Relaxed surfaces of SbPSn4Te4 (C2/m)

Miller indices refer to the conventional cell with roughly a = 14.7 Å, b = 4.3 Å, c = 10.8 Å, beta = 119.9°. A slab's termination, or an adsorbate's site, needn't be the most stable one. Unless it was free, the lattice is the bulk crystal's, which may come from another functional.

A (31-2) slab (4 P, 4 Sb, 16 Sn and 16 Te atoms), relaxed in r2SCAN:
40
Lattice="9.8245 0 0 0.0308 9.84 0 0 0 24.0916" pbc="T T F"
Te 7.923 5.923 7.293
Te 0.106 9.823 7.278
Te 6.035 2.008 7.354
Te 4.041 7.947 7.363
Sn 2.998 1.382 7.49
Sn 4.585 4.835 7.517
Sn 1.06 6.631 7.481
Sn 9.106 2.995 7.642
P 2.002 3.981 7.556
Sb 7.082 8.894 7.596
Sn 1.784 3.935 10.193
Sn 7.959 5.585 10.226
Sb 3.937 7.966 10.197
Sn 0.083 0.309 10.277
P 8.942 2.99 10.303
Te 3.081 1.057 10.412
Sn 6.286 2.099 10.352
Te 1.069 6.995 10.441
Te 7.002 8.833 10.426
Te 4.949 4.956 10.452
Te 0.235 0.105 13.64
Sn 8.722 2.962 13.739
Te 2.103 4.004 13.68
Te 8.037 6.068 13.665
Te 4.146 7.906 13.65
P 6.066 2.071 13.788
Sn 5.101 4.752 13.814
Sn 3.399 1.125 13.899
Sb 1.278 6.935 13.894
Sn 7.08 9.316 13.865
Sn 5.902 2.066 16.45
P 3.182 1.08 16.535
Sb 7.957 6.007 16.496
Sn 0.598 0.226 16.575
Sn 2.186 3.679 16.601
Sn 4.155 8.27 16.611
Te 8.973 3.053 16.738
Te 1.174 6.954 16.728
Te 5.109 5.078 16.813
Te 7.116 8.977 16.799

A (001) slab (4 P, 4 Sb, 16 Sn and 16 Te atoms), relaxed in r2SCAN:
40
Lattice="7.6513 0 0 2.4818 8.3544 0 0 0 33.0914" pbc="T T F"
Sb 2.681 8.303 7.568
Te 2.492 1.566 8.006
Te 3.75 5.721 8.047
Sn 6.147 7.281 9.283
Sn 5.139 3.024 9.439
Te 7.695 4.566 9.916
Te 6.516 0.35 10.06
Sn 1.647 1.965 10.888
Sn 2.799 5.825 10.979
P 3.89 3.373 11.74
P 5.097 7.605 11.802
Sn 6.194 5.087 12.487
Sn 4.756 0.757 12.748
Te 7.641 2.283 13.683
Te 8.851 6.47 13.702
Sn 3.8 7.976 14.254
Sn 2.524 3.779 14.573
Te 3.874 1.117 15.632
Te 5.159 5.295 15.69
Sb 6.406 2.668 16.435
Sb 7.735 6.769 16.656
Te 1.33 4.142 17.402
Te 2.616 8.32 17.46
Sn 3.965 5.658 18.519
Sn 2.689 1.461 18.838
Te 5.29 2.967 19.39
Te 6.5 7.154 19.409
Sn 6.903 0.325 20.344
Sn 7.947 4.35 20.605
P 1.392 1.832 21.29
P 2.599 6.064 21.351
Sn 3.691 3.612 22.112
Sn 4.842 7.472 22.203
Te 5.143 0.732 23.032
Te 6.446 4.87 23.175
Sn 9.002 6.413 23.653
Sn 7.994 2.156 23.809
Te 2.739 3.716 25.044
Te 3.998 7.871 25.086
Sb 3.808 1.134 25.523

A (201) slab (3 P, 3 Sb, 12 Sn and 12 Te atoms), relaxed in r2SCAN with the first 10 atoms held:
30
Lattice="4.3576 0 0 2.1788 15.859 0 0 0 26.7926" pbc="T T F"
Sn 4.358 10.873 11.49
P 2.179 9.025 11.813
Sn 4.358 7.177 12.137
Te 2.179 4.741 12.674
Sn 4.358 2.669 13.361
Te 2.179 0.281 13.515
Sb 2.179 14.002 13.988
Te 4.358 11.863 14.462
Sn 2.179 9.476 14.615
Te 4.358 7.404 15.303
Sn 4.358 0.674 7.217
P 4.358 14.896 7.645
Sn 2.179 12.99 7.932
Te 4.358 10.572 8.335
Sn 2.179 8.644 9.147
Te 4.358 6.182 9.246
Sb 2.179 4.11 9.812
Te 4.358 1.844 10.038
Sn 4.358 15.385 10.302
Te 2.179 13.234 10.865
Sn 2.179 4.746 15.944
P 4.358 3.083 16.163
Sn 2.179 0.933 16.611
Te 2.179 14.633 16.889
Sn 4.358 12.221 17.433
Te 2.179 10.183 17.84
Sb 4.358 7.855 18.136
Te 2.179 5.89 18.74
Sn 4.358 3.234 18.904
Te 2.179 1.375 19.57
